Relaxed structures: amorphous Zr62Nb24Hf14 oxide

A learned potential made each cell by melting and quenching, and DFT then relaxed it at 0 K.

A cell of the glass, with its volume free (Hf4Nb8O68Zr20), relaxed in r2SCAN+rVV10:
100
Lattice="10.8598 0 0 0 10.8598 0 0 0 10.8598" pbc="T T T"
Zr 5.285 10.313 0.069
O 4.906 1.505 0.247
O 3.176 6.424 0.247
O 8.843 4.874 0.424
O 1.904 2.407 0.588
O 0.616 5.288 0.832
O 10.217 2.087 1.019
Zr 3.865 3.06 1.018
O 7.183 10.437 0.998
Zr 5.123 6.282 1.205
O 5.561 8.437 1.153
O 9.63 8.981 1.261
O 1.344 8.053 1.428
Hf 8.455 1.048 1.58
O 5.216 4.384 1.577
Zr 7.676 8.489 1.593
O 1.301 10.758 1.75
Zr 0.6 3.517 1.821
O 7.055 6.554 1.889
O 4.127 10.358 1.995
Nb 8.451 5.164 2.223
O 2.601 4.377 2.359
Zr 1.927 6.37 2.427
O 3.846 7.09 2.731
Hf 0.181 9.295 2.668
O 9.528 6.567 2.791
O 3.833 2.144 2.858
O 7.243 1.898 2.956
O 9.631 3.706 2.974
O 9.555 0.044 3.126
Zr 2.708 0.478 3.195
Zr 4.845 8.812 3.229
O 7.147 4.521 3.431
O 6.885 9.142 3.396
O 1.16 2.508 3.541
O 0.57 5.255 3.798
O 1.14 7.777 3.856
Zr 3.022 3.545 4.317
O 9.664 8.556 4.342
O 1.02 10.362 4.271
Nb 6.694 2.925 4.424
O 3.517 9.817 4.406
Nb 10.406 6.623 4.734
Zr 10.514 3.258 4.848
O 5.717 7.393 4.75
O 5.006 3.972 4.864
O 2.918 5.516 4.972
O 3.045 1.52 5.141
Zr 7.59 8.21 5.144
Nb 9.945 10.592 5.232
O 5.799 1.458 5.372
O 8.609 6.442 5.353
O 8.255 3.248 5.482
O 10.27 1.486 5.67
Zr 1.908 8.976 5.691
O 8.14 10.198 5.777
O 1.531 3.548 5.901
Zr 4.761 6.036 5.931
O 10.34 4.907 6.129
O 0.825 7.016 6.214
O 3.479 7.797 6.216
Nb 4.272 0.823 6.389
O 0.089 9.67 6.474
Nb 1.593 5.251 6.758
O 5.39 10.103 6.788
O 6.554 5.389 6.888
O 7.178 8.182 7.074
O 2.885 10.248 7.051
Zr 8.315 4.605 7.174
O 3.425 4.96 7.343
O 4.48 1.942 7.803
Zr 7.228 10.23 7.779
O 8.523 0.982 7.911
O 4.989 6.898 7.931
Zr 4.162 8.815 7.986
O 7.284 3.222 8.366
O 8.755 6.145 8.535
O 8.955 9.316 8.481
O 1.137 5.166 8.574
O 9.657 3.831 8.739
O 2.652 7.429 8.7
Zr 6.953 7.102 8.814
O 6.167 0.456 9.21
O 0.09 1.746 9.158
Zr 3.82 5.685 9.214
O 5.995 8.941 9.195
Nb 9.051 2.051 9.273
Hf 5.779 2.409 9.38
O 4.261 3.772 9.886
Zr 10.293 5.468 9.853
O 0.022 7.46 9.883
O 3.57 9.57 9.957
O 0.771 9.842 10.007
O 5.696 6.063 10.122
Nb 9.738 9.053 10.07
Zr 2.017 8.265 10.378
O 8.1 7.908 10.477
O 9.465 0.168 10.582
O 7.722 2.146 10.725
Hf 0.654 0.88 10.807

A cell of the glass, with its volume free (Hf5Nb8O70Zr20), relaxed in r2SCAN+rVV10:
103
Lattice="10.8939 0 0 0 10.8939 0 0 0 10.8939" pbc="T T T"
Zr 9.313 8.991 0.03
O 0.103 4.873 0.078
O 4.761 5.47 0.139
O 0.028 7.421 0.212
O 2.486 6.556 0.306
O 7.27 10.781 0.282
Zr 9.328 3.677 0.355
O 2.422 0.838 0.646
O 7.5 4.983 0.826
O 4.823 8.398 0.762
O 5.076 2.764 0.939
Nb 6.107 1.175 1.339
O 8.624 7.677 1.45
Zr 1.366 2.316 1.64
Zr 0.721 6.125 1.744
O 1.805 8.915 1.732
Zr 4.217 6.833 1.83
O 9.836 10.143 1.878
O 10.225 2.713 2.019
O 1.537 4.28 2.156
O 9.771 5.256 2.294
O 4.83 0.352 2.35
Nb 8.025 6.288 2.425
O 7.452 1.464 2.628
O 6.221 6.782 2.684
O 1.169 0.561 2.907
O 4.51 4.957 2.882
Nb 0.555 9.679 2.926
O 2.862 2.343 3.048
O 2.446 6.368 2.962
O 7.629 4.365 3.438
O 0.29 7.622 3.402
O 7.378 9.485 3.438
O 4.093 8.185 3.478
Zr 8.607 0.081 3.562
Zr 3.212 0.395 3.812
Zr 9.61 3.717 3.813
Zr 2.827 4.291 3.784
O 8.494 6.756 4.261
Zr 5.858 8.633 4.349
O 2.029 9.577 4.339
Zr 5.925 4.876 4.375
O 10.113 9.727 4.426
O 9.75 1.732 4.453
O 0.424 4.446 4.588
Zr 2.385 7.525 4.67
O 5.052 10.552 4.885
O 4.485 3.589 5.03
O 5.594 6.724 5.143
Zr 9.952 7.802 5.157
O 2.692 5.555 5.438
O 2.69 1.237 5.459
O 7.841 0.558 5.678
O 8.71 3.676 5.794
O 0.776 7.182 5.968
O 6.537 8.928 6.316
Nb 9.285 1.855 6.375
O 3.639 7.964 6.404
Nb 6.007 0.158 6.542
O 6.22 4.747 6.491
Zr 1.006 4.91 6.554
O 0.081 2.944 6.777
O 9.409 8.869 6.799
Hf 1.558 1.521 7.005
O 5.645 1.91 6.963
O 2.524 3.411 7.067
O 10.492 0.589 7.205
Zr 4.563 3.613 7.152
Zr 5.398 6.781 7.172
O 1.697 10.203 7.179
O 10.014 5.631 7.279
O 4.302 10.578 7.382
Zr 8.125 4.711 7.575
O 7.422 6.708 7.659
Nb 3.188 9.184 7.813
O 8.242 2.34 7.933
O 4.123 5.508 8.105
Hf 7.8 8.688 8.076
Zr 10.854 9.548 8.175
O 6.782 10.6 8.322
O 1.411 5.375 8.619
O 1.549 8.129 8.63
O 5.216 8.259 8.568
O 2.432 1.264 8.769
O 6.548 4.345 8.97
O 9.631 7.886 9.058
O 9.088 10.26 9.141
Hf 10.553 6.077 9.342
O 4.327 3.282 9.358
O 9.037 4.756 9.442
Hf 8.174 1.117 9.592
O 3.421 9.569 9.725
Zr 3.001 4.953 9.843
O 7.397 8.484 10.076
Nb 3.438 1.657 10.231
Hf 5.594 9.46 10.219
O 0.338 9.83 10.225
O 9.81 1.993 10.285
O 5.055 0.605 10.419
Nb 6.073 4.125 10.717
Zr 1.89 8.61 10.665
O 2.347 3.261 10.837
O 7.376 2.534 10.863

A cell of the glass, with its volume free (Hf4Nb8O68Zr20), relaxed in r2SCAN+rVV10:
100
Lattice="10.7274 0 0 0 10.7274 0 0 0 10.7274" pbc="T T T"
Zr 7.171 1.415 0.358
Zr 9.598 5.332 0.421
O 0.868 1.122 0.664
Nb 6.946 8.188 0.824
O 5.332 9.045 0.84
O 4.298 3.286 0.893
O 7.681 6.032 0.898
O 10.669 3.589 0.953
Zr 1.507 7.989 1.037
O 7.646 10.08 1.013
O 7.137 3.374 1.099
O 9.103 1.486 1.222
Nb 2.213 2.932 1.303
O 3.401 7.035 1.263
Zr 4.259 10.705 1.337
O 0.009 6.69 1.371
O 5.817 1.205 1.924
O 2.562 9.637 1.945
O 2.192 4.615 2.089
O 5.529 5.128 2.059
O 10.717 9.504 2.088
O 8.514 8.003 2.178
O 3.043 1.439 2.375
O 9.215 5.102 2.63
O 6.187 7.475 2.633
Zr 1.168 0.42 2.747
Zr 8.867 10.049 2.68
Zr 9.734 2.993 2.8
Zr 5.802 3.065 2.806
Zr 3.691 5.694 2.832
O 0.966 2.459 2.925
Nb 7.328 6.062 2.941
O 1.612 7.516 3.184
Zr 10.262 7.196 3.385
O 4.633 10.045 3.433
O 7.859 2.585 3.451
O 9.954 0.815 3.706
O 4.159 3.874 3.902
Hf 3.12 8.767 3.88
O 6.667 4.748 4.19
O 3.992 6.977 4.41
O 9.668 8.878 4.427
O 1.732 10.138 4.432
O 8.3 6.737 4.467
O 7.638 10.453 4.502
O 5.956 2.093 4.78
O 9.84 3.496 4.829
O 0.218 6.052 4.928
Hf 5.564 0.001 5.087
Hf 7.766 3.461 5.308
O 6.055 8.719 5.508
O 3.76 1.184 5.63
Nb 9.37 0.563 5.705
Zr 8.052 8.38 5.715
Zr 4.49 3.184 5.846
O 3.58 9.138 5.901
Nb 0.017 4.716 6.142
O 0.39 0.909 6.168
Zr 2.212 0.012 6.34
O 1.646 3.869 6.287
O 4.168 5.246 6.428
Zr 4.715 7.291 6.422
O 8.399 1.908 6.592
O 6.366 3.536 6.838
O 8.883 9.95 6.815
O 8.875 4.501 6.925
O 6.828 6.921 7.023
O 5.795 0.144 7.183
O 9.358 7.526 7.292
O 3.629 3.071 7.728
O 0.752 5.746 7.693
O 3.105 7.031 7.825
O 1.32 9.453 7.781
Zr 2.718 4.975 7.881
O 3.248 0.464 8.202
Hf 7.806 3.271 8.314
O 5.106 8.377 8.339
Nb 8.031 6.867 8.516
Zr 0.568 7.68 8.536
Nb 4.857 10.204 8.591
O 0.362 1.307 8.897
O 7.403 5.134 9.179
O 8.424 1.588 9.438
O 9.564 3.799 9.521
O 4.172 5.047 9.493
Zr 4.016 2.577 9.606
O 6.117 2.92 9.556
O 9.734 6.607 9.586
O 7.633 8.278 9.655
Zr 1.654 10.629 9.655
Zr 3.884 7.293 9.847
O 1.807 6.852 9.983
O 3.289 9.285 10.042
O 5.558 0.437 10.051
O 2.118 3.362 10.112
O 0.524 9.044 10.202
Nb 10.172 2.121 10.281
O 5.727 6.825 10.519
O 3.161 1.07 10.661
Zr 5.928 4.801 10.725

A cell of the glass, with its volume free (Hf5Nb8O70Zr20), relaxed in r2SCAN+rVV10:
103
Lattice="10.8806 0 0 0 10.8806 0 0 0 10.8806" pbc="T T T"
Zr 9.581 4.956 0.113
O 1.438 4.719 0.171
O 3.859 1.747 0.315
O 8.67 1.341 0.538
Zr 3.308 3.83 0.456
O 9.415 9.491 0.494
O 0.447 0.445 0.576
Nb 2.441 0.378 0.629
O 10.02 6.75 1.012
O 6.215 0.1 1.13
O 1.799 9.409 1.097
O 1.825 2.36 1.525
O 4.431 8.321 1.524
O 7.404 8.551 1.541
Zr 10.613 1.999 1.647
O 2.223 7.093 1.651
Hf 8.15 10.592 1.677
O 9.639 3.833 1.794
O 6.104 5.861 1.77
O 6.009 2.344 2.211
O 3.52 10.81 2.2
O 3.702 4.253 2.391
Zr 0.486 6.791 2.505
Hf 5.872 7.703 2.666
O 9.674 0.456 2.815
Hf 2.893 8.876 2.895
Zr 5.845 4.22 2.966
Zr 5.249 0.648 3.054
O 0.821 4.974 3.159
O 0.226 2.557 3.571
Zr 2.16 3.456 3.601
O 7.691 4.193 3.585
O 7.288 10.736 3.638
O 5.047 9.396 3.734
O 3.78 1.978 3.811
O 1.024 8.245 3.833
Zr 9.648 4.166 3.896
O 9.606 6.368 3.924
O 3.883 7.234 3.862
O 7.18 7.931 4.297
O 2.336 10.251 4.396
Zr 8.993 0.389 4.747
O 5.434 5.068 4.823
O 9.043 2.35 5.108
O 2.726 4.722 5.199
O 5.307 0.494 5.318
Nb 8.741 7.224 5.342
O 9.56 9.243 5.377
Zr 3.206 0.889 5.475
Zr 6.186 9.412 5.478
O 1.859 2.42 5.561
O 10.69 4.224 5.715
Zr 3.519 6.563 5.664
Zr 0.97 9.37 5.686
O 10.82 0.524 5.802
O 7.865 5.693 6.001
Nb 10.724 2.473 6.278
O 5.192 7.642 6.338
O 1.935 7.649 6.424
O 7.72 0.041 6.472
Nb 6.194 4.942 6.566
O 9.996 7.143 6.731
O 4.115 2.136 6.906
O 6.585 3.206 6.919
O 7.534 8.291 6.864
O 2.531 10.421 6.875
Hf 2.845 3.701 7.019
O 4.335 5.119 7.149
Zr 6.009 1.235 7.341
O 5.47 9.93 7.453
O 0.238 9.297 7.7
Zr 9.049 9.543 7.657
O 9.457 2.476 7.756
O 1.059 2.791 7.834
O 1.725 5.379 7.858
Zr 0.585 7.113 8.106
O 6.359 6.08 8.304
Nb 5.96 8.058 8.296
Zr 3.584 10.255 8.621
O 4.093 8.187 8.739
O 4.834 0.949 9.011
O 9.652 0.12 9.055
O 7.153 1.466 9.094
O 2.93 3.6 9.244
O 10.531 5.515 9.222
O 7.464 9.225 9.158
Nb 1.063 4.143 9.29
O 9.697 8.158 9.298
O 1.843 0.113 9.548
Nb 8.943 2.061 9.511
O 1.48 8.096 9.689
Hf 0.203 9.787 10.035
O 8.106 3.728 10.075
O 10.577 2.975 10.307
O 6.101 7.672 10.254
Zr 6.028 5.534 10.39
O 4.042 5.883 10.63
O 8 6.2 10.6
Nb 8.197 8.096 10.632
O 3.766 9.928 10.585
Zr 5.834 1.649 10.771
O 5.428 3.674 10.826
Zr 3.233 7.831 10.848

A cell of the glass, with its volume free (Hf4Nb8O70Zr21), relaxed in r2SCAN+rVV10:
103
Lattice="10.8191 0 0 0 10.8191 0 0 0 10.8191" pbc="T T T"
Zr 3.064 1.823 0.022
O 5.358 1.233 0.093
O 10.285 10.593 0.209
Zr 4.955 7.745 0.401
O 6.399 3.792 0.648
Hf 3.355 4.946 0.658
O 8.65 5.64 0.701
O 8.07 1.702 0.789
Zr 10.798 5.133 0.833
O 1.092 8.791 0.869
O 3.148 7.209 0.96
O 6.548 7.028 1.323
Zr 6.72 0.271 1.523
O 4.782 9.572 1.633
O 2.571 0.567 1.668
O 10.776 1.799 1.653
O 2.697 3.167 1.67
Zr 8.518 7.664 1.658
Zr 0.599 10.516 1.987
Zr 6.798 5.013 2.143
O 10.526 6.801 2.057
O 1.802 5.421 2.174
O 4.684 5.502 2.217
O 7.47 9.405 2.309
Hf 1.758 7.536 2.378
O 9.879 9.076 2.538
O 10.436 4.135 2.621
O 5.285 1.055 2.921
Nb 9.359 2.264 2.904
Nb 3.822 10.528 2.876
O 7.949 3.467 3.023
O 2.15 9.476 3.168
O 7.92 0.928 3.346
O 8.17 6.41 3.277
Zr 1.582 3.507 3.355
O 10.441 0.287 3.71
O 5.714 4.03 3.773
O 3.359 7.159 3.852
Zr 8.733 9.839 4.009
Zr 10.142 6.067 4.08
O 1.839 1.758 4.243
Nb 4.414 5.518 4.181
O 0.965 7.282 4.307
Zr 6.418 2.271 4.54
O 10.072 2.526 4.583
O 4.459 9.968 4.621
O 3.101 4.139 4.656
O 5.901 6.238 4.947
O 7.051 8.891 4.929
O 0.409 4.646 5.059
O 9.437 7.991 5.087
O 8.743 5.373 5.526
Zr 0.493 0.97 5.558
O 4.808 2.299 5.648
O 6.663 0.451 5.662
Zr 7.592 7.076 5.717
Nb 2.375 7.416 5.706
O 9.31 10.517 5.994
O 7.871 2.72 6.076
O 3.585 6.103 6.112
Nb 5.625 9.693 6.077
O 1.053 9.919 6.12
Zr 9.803 3.846 6.357
Zr 3.395 3.218 6.603
O 3.318 8.759 6.571
O 2.231 1.395 6.919
O 0.828 7.083 6.895
Zr 10.276 8.799 6.929
O 5.989 7.883 7
O 10.223 1.912 7.067
Zr 8.171 1.028 7.19
O 4.571 10.693 7.427
O 1.705 4.217 7.517
O 8.652 7.428 7.534
O 4.697 4.38 7.611
Zr 2.531 10.376 7.693
O 6.896 10.18 7.817
O 10.046 4.975 8.015
Zr 4.847 6.239 8.199
Nb 1.237 5.686 8.52
O 2.821 6.634 8.527
O 9.356 9.601 8.548
O 6.149 1.687 8.583
O 1.069 9.22 8.596
Hf 7.44 8.565 8.897
O 8.592 1.618 9.125
O 7.552 4.048 9.055
O 6.847 6.576 9.067
Nb 5.398 0 9.286
Zr 8.668 5.723 9.412
O 5.206 8.684 9.411
O 3.466 0.077 9.591
O 10.685 6.672 9.816
O 1.313 1.717 9.891
Nb 7.021 2.629 10.078
Hf 10.66 8.838 10.097
O 3.831 3.453 10.183
O 4.66 5.978 10.208
Zr 10.226 1.757 10.347
O 1.621 4.995 10.344
O 6.882 10.12 10.432
O 9.943 3.736 10.504
O 8.704 8.044 10.458

A cell of the glass, with its volume free (Hf5Nb8O70Zr20), relaxed in r2SCAN+rVV10:
103
Lattice="10.9007 0 0 0 10.9007 0 0 0 10.9007" pbc="T T T"
O 9.404 5.319 0.025
Hf 5.036 5.366 0.027
Zr 3.054 8.004 0.038
Nb 0.302 4.065 0.098
O 1.868 3.171 0.184
Zr 3.802 2.37 0.292
O 0.216 0.919 0.441
O 7.246 9.332 0.44
Zr 7.44 0.627 0.734
Nb 0.271 9.855 0.817
O 4.314 9.383 1.027
O 6.721 5.845 1.153
O 1.412 8.178 1.299
O 3.983 4.168 1.413
Zr 6.089 7.979 1.362
O 7.571 2.589 1.5
Hf 8.269 4.588 1.591
O 4.218 6.803 1.586
O 10.154 3.429 1.651
O 1.242 5.446 1.664
O 9.188 10.874 1.685
O 9.951 8.56 1.858
O 3.617 1.429 2.07
O 6.501 0.404 2.521
Zr 10.642 1.613 2.552
Zr 3.03 5.526 2.629
Hf 4.596 10.57 2.632
O 9.243 6.041 2.68
Hf 0.261 7.024 2.692
O 0.562 10.61 2.674
O 5.601 8.815 3.173
Nb 9.628 9.809 3.445
O 7.72 4.159 3.543
Zr 6.967 2.148 3.628
O 5.295 3.593 3.712
O 2.165 7.099 3.713
O 1.136 2.361 3.803
O 9.075 1.039 3.864
Zr 3.385 2.305 3.954
O 2.755 4.246 4.196
O 7.114 6.56 4.231
O 10.72 8.329 4.214
O 8.07 9.237 4.248
O 3.33 10.689 4.155
O 0.082 5.647 4.311
O 5.206 1.284 4.353
Nb 8.992 5.545 4.626
O 4.592 6.387 4.658
Nb 5.952 4.989 4.859
Zr 6.297 8.306 5.054
O 9.791 3.796 5.247
Zr 0.945 4.053 5.295
O 10.194 10.352 5.364
O 7.516 2.082 5.624
Zr 2.936 7.333 5.571
O 4.349 8.842 5.747
O 9.202 6.949 5.832
Zr 4.476 0.038 5.866
O 3.129 1.862 5.914
O 7.585 4.8 5.945
O 6.459 10.303 5.861
Zr 8.395 0.234 5.986
O 5.095 4.31 6.35
Zr 10.318 8.514 6.335
O 1.795 5.727 6.415
O 1.485 8.645 6.7
O 6.47 7.373 6.897
O 0.833 3.04 7.049
Zr 8.706 3.266 6.996
O 8.781 9.585 7.361
O 9.323 1.365 7.454
O 3.788 6.887 7.53
O 3.217 10.681 7.518
O 5.205 1.373 7.723
Zr 2.313 1.888 7.754
O 9.444 5.014 7.817
Zr 5.44 3.458 8.145
O 0.854 0.255 8.321
O 3.175 3.719 8.342
O 10.255 7.721 8.341
O 7.343 3.277 8.395
Zr 2.31 5.595 8.428
Nb 5.413 7.414 8.392
Nb 1.974 9.459 8.478
O 6.244 9.371 8.698
O 5.628 5.553 8.881
Nb 9.554 6.195 9.136
O 1.796 7.68 9.14
O 3.827 9.035 9.159
Zr 4.871 10.897 9.174
Zr 8.212 9.154 9.306
Hf 10.143 0.942 9.376
O 7.912 7.16 9.457
O 3.196 1.266 9.612
O 0.582 5.378 9.553
O 8.195 0.45 9.742
O 10.339 2.882 9.771
O 10.088 9.732 10.124
O 5.225 3.45 10.232
O 3.225 5.97 10.24
O 5.321 7.472 10.425
O 1.821 9.834 10.451
O 5.467 0.847 10.889
